Relaxed surfaces of PbTe2 (I4/mcm)

Miller indices refer to the conventional cell with roughly a = 7.0 Å, c = 8.3 Å. A slab's termination, or an adsorbate's site, needn't be the most stable one. Unless it was free, the lattice is the bulk crystal's, which may come from another functional.

A (112) slab with H added as an adsorbate (1 H, 6 Pb and 12 Te atoms), relaxed in RPBE with the first 11 atoms held:
19
Lattice="6.565 0 0 0 10.065 0 0 0 22.6988" pbc="T T F"
Te 4.634 7.549 6.076
Te 5.761 1.115 6.89
Te 5.761 3.918 6.89
Pb 2.861 5.098 7.053
Pb 2.861 9.999 7.053
Te 0.272 7.549 7.812
Te 2.016 2.516 9.174
Pb 6.362 0.073 10.099
Pb 6.362 4.959 10.099
Te 3.079 6.109 10.099
Te 3.079 8.989 10.099
Te 4.169 2.398 11.072
Te 6.041 7.5 12.483
Pb 3.825 5.326 13.148
Pb 3.289 9.846 13.176
Te 0.303 0.908 13.482
Te 0.754 3.659 14.021
Te 1.708 7.268 14.354
H 1.209 3.458 15.631

A (112) slab with H added as an adsorbate (1 H, 6 Pb and 12 Te atoms), relaxed in RPBE with the first 11 atoms held:
19
Lattice="6.565 0 0 0 10.065 0 0 0 22.6988" pbc="T T F"
Te 4.634 7.549 6.076
Te 5.761 1.115 6.89
Te 5.761 3.918 6.89
Pb 2.861 5.098 7.053
Pb 2.861 9.999 7.053
Te 0.272 7.549 7.812
Te 2.016 2.516 9.174
Pb 6.362 0.073 10.099
Pb 6.362 4.959 10.099
Te 3.079 6.109 10.099
Te 3.079 8.989 10.099
Te 4.16 2.643 11.078
Te 6.075 7.577 12.475
H 0.536 0.799 12.873
Pb 3.265 5.24 13.183
Pb 3.872 9.758 13.156
Te 0.314 4.119 13.51
Te 1.737 7.869 14.344
Te 0.909 1.478 14.366

A (112) slab with H added as an adsorbate (1 H, 6 Pb and 12 Te atoms), relaxed in RPBE with the first 11 atoms held:
19
Lattice="6.565 0 0 0 10.065 0 0 0 22.6988" pbc="T T F"
Te 4.634 7.549 6.076
Te 5.761 1.115 6.89
Te 5.761 3.918 6.89
Pb 2.861 5.098 7.053
Pb 2.861 9.999 7.053
Te 0.272 7.549 7.812
Te 2.016 2.516 9.174
Pb 6.362 0.073 10.099
Pb 6.362 4.959 10.099
Te 3.079 6.109 10.099
Te 3.079 8.989 10.099
Te 4.122 2.578 11.043
Te 5.865 7.57 12.345
Pb 3.151 0.024 13.318
Te 0.196 0.968 13.309
Te 0.285 3.783 13.295
Pb 3.375 4.051 13.76
Te 1.308 7.643 14.256
H 3.345 2.169 14.438

A (112) slab with H added as an adsorbate (1 H, 6 Pb and 12 Te atoms), relaxed in RPBE with the first 11 atoms held:
19
Lattice="6.565 0 0 0 10.065 0 0 0 22.6988" pbc="T T F"
Te 4.634 7.549 6.076
Te 5.761 1.115 6.89
Te 5.761 3.918 6.89
Pb 2.861 5.098 7.053
Pb 2.861 9.999 7.053
Te 0.272 7.549 7.812
Te 2.016 2.516 9.174
Pb 6.362 0.073 10.099
Pb 6.362 4.959 10.099
Te 3.079 6.109 10.099
Te 3.079 8.989 10.099
Te 4.131 2.515 11.023
Te 6.217 7.562 12.541
Te 0.244 1.109 13.359
Te 0.244 3.95 13.361
Pb 4.156 5.563 13.626
Pb 4.156 9.563 13.625
Te 4.4 7.564 16.117
H 2.777 7.568 16.557

A (112) slab with N added as an adsorbate (1 N, 6 Pb and 12 Te atoms), relaxed in RPBE with the first 11 atoms held:
19
Lattice="6.565 0 0 0 10.065 0 0 0 22.6988" pbc="T T F"
Te 4.634 7.549 6.076
Te 5.761 1.115 6.89
Te 5.761 3.918 6.89
Pb 2.861 5.098 7.053
Pb 2.861 9.999 7.053
Te 0.272 7.549 7.812
Te 2.016 2.516 9.174
Pb 6.362 0.073 10.099
Pb 6.362 4.959 10.099
Te 3.079 6.109 10.099
Te 3.079 8.989 10.099
Te 4.185 2.519 11.001
Te 5.802 7.549 12.412
Te 0.222 3.925 13.338
Pb 3.367 5.489 13.342
Pb 3.371 9.612 13.34
Te 0.217 1.11 13.355
N 2.646 7.552 14.097
Te 0.757 7.567 14.773

A (321) slab (12 Pb and 24 Te atoms), relaxed in r2SCAN+rVV10 with the first 12 atoms held:
36
Lattice="6.3896 0 0 -0.0836 16.4019 0 0 0 24.8214" pbc="T T F"
Pb 1.27 2.99 10.992
Te 0.614 6.301 11.088
Te 2.076 10.534 11.201
Te 4.23 8.867 11.73
Te 5.692 13.101 11.842
Pb 5.12 0.01 11.938
Pb 2.497 13.431 12.883
Te 1.925 0.34 12.98
Te 3.388 4.574 13.092
Te 5.541 2.907 13.621
Te 0.614 7.14 13.733
Pb -0.042 10.451 13.829
Te 5.954 6.087 7.447
Te 4.687 1.836 7.56
Te 3.36 8.643 7.684
Pb 4.631 15.118 7.773
Te 1.612 4.37 8.075
Pb 2.878 11.508 8.479
Te 0.649 0.259 8.846
Pb 6.21 8.81 9.054
Te 5.825 12.28 9.178
Pb 3.651 6.151 9.647
Te 2.668 14.955 10.018
Te 4.326 2.77 10.111
Te 3.292 10.671 14.71
Te 4.866 14.889 14.804
Pb 3.966 7.29 15.175
Te 1.792 1.161 15.643
Pb 1.407 4.631 15.768
Te 0.579 13.182 15.975
Pb 4.74 1.933 16.342
Te 6.005 9.071 16.746
Pb 2.903 14.725 17.048
Te 4.257 4.798 17.138
Te 2.93 11.605 17.262
Te 1.663 7.354 17.374

A (215) slab (16 Pb and 32 Te atoms), relaxed in r2SCAN+rVV10 with the first 18 atoms held:
48
Lattice="11.8 0 0 1.3749 11.7196 0 0 0 25.9706" pbc="T T F"
Pb 7.653 4.708 11.036
Te 2.671 4.138 11.194
Te 12.051 7.108 11.279
Te 8.799 11.439 11.51
Te 5.004 2.69 11.595
Pb 11.823 2.119 11.752
Pb 5.568 11.25 12.469
Te 12.386 10.68 12.627
Te 8.591 1.931 12.712
Te 5.34 6.262 12.943
Te 2.919 9.232 13.028
Pb 9.738 8.662 13.186
Pb 2.108 6.073 13.902
Te 8.926 5.503 14.06
Te 6.506 8.474 14.145
Te 1.88 1.085 14.376
Te 11.259 4.055 14.461
Pb 6.278 3.485 14.619
Te 4.57 3.468 7.209
Pb 8.696 5.865 7.702
Te 8.239 2.764 8.352
Pb 1.7 3.24 8.442
Te 5.696 5.691 8.395
Te 2.516 10.024 8.605
Te 10.577 1.346 8.765
Pb 5.657 1.096 9.034
Te 6.145 9.403 9.686
Te 2.304 0.505 9.816
Pb 11.418 10.092 9.774
Te 10.868 4.983 9.961
Te 8.396 7.827 10.042
Pb 3.696 7.611 10.389
Te 5.507 0.33 15.412
Te 3.058 3.266 15.575
Pb 10.345 0.806 15.662
Te 11.607 7.677 15.666
Te 9.142 10.514 15.868
Pb 3.791 10.008 16.182
Pb 8.227 7.047 16.664
Te 3.34 6.86 16.833
Te 12.673 9.819 17.061
Te 8.084 2.468 17.207
Te 5.642 5.376 17.236
Pb 12.237 4.558 17.366
Pb 4.684 2.033 17.857
Te 11.758 1.666 18.421
Te 9.312 4.658 18.363
Te 2.3 0.225 18.716

A (111) slab (10 Pb and 20 Te atoms), relaxed in r2SCAN+rVV10 with the first 12 atoms held:
30
Lattice="9.9203 0 0 4.9601 9.4604 0 0 0 24.0486" pbc="T T F"
Te 12.4 6.287 10.252
Pb 4.96 8.575 10.378
Pb 9.92 8.575 10.378
Te 7.44 1.402 10.503
Te 6.053 5.559 11.434
Te 8.827 5.559 11.434
Te 2.48 0.256 12.364
Pb 4.96 2.544 12.49
Pb 9.92 2.544 12.49
Te 12.4 4.832 12.615
Te 11.013 8.989 13.546
Te 13.788 8.989 13.546
Te 11.029 8.037 7.457
Te 13.772 8.037 7.457
Te 7.44 2.734 8.099
Te 7.44 7.471 8.25
Pb 5.357 5.127 8.472
Pb 9.524 5.127 8.472
Te 1.106 2.085 9.425
Te 3.854 2.085 9.425
Te 7.44 3.766 14.535
Te 7.44 8.219 14.735
Pb 4.563 5.979 14.773
Pb 10.318 5.979 14.773
Te 3.857 2.932 15.655
Te 11.023 2.932 15.655
Pb 5.261 0.042 16.416
Pb 9.619 0.042 16.416
Te 7.44 2.217 16.829
Te 12.4 7.045 16.864
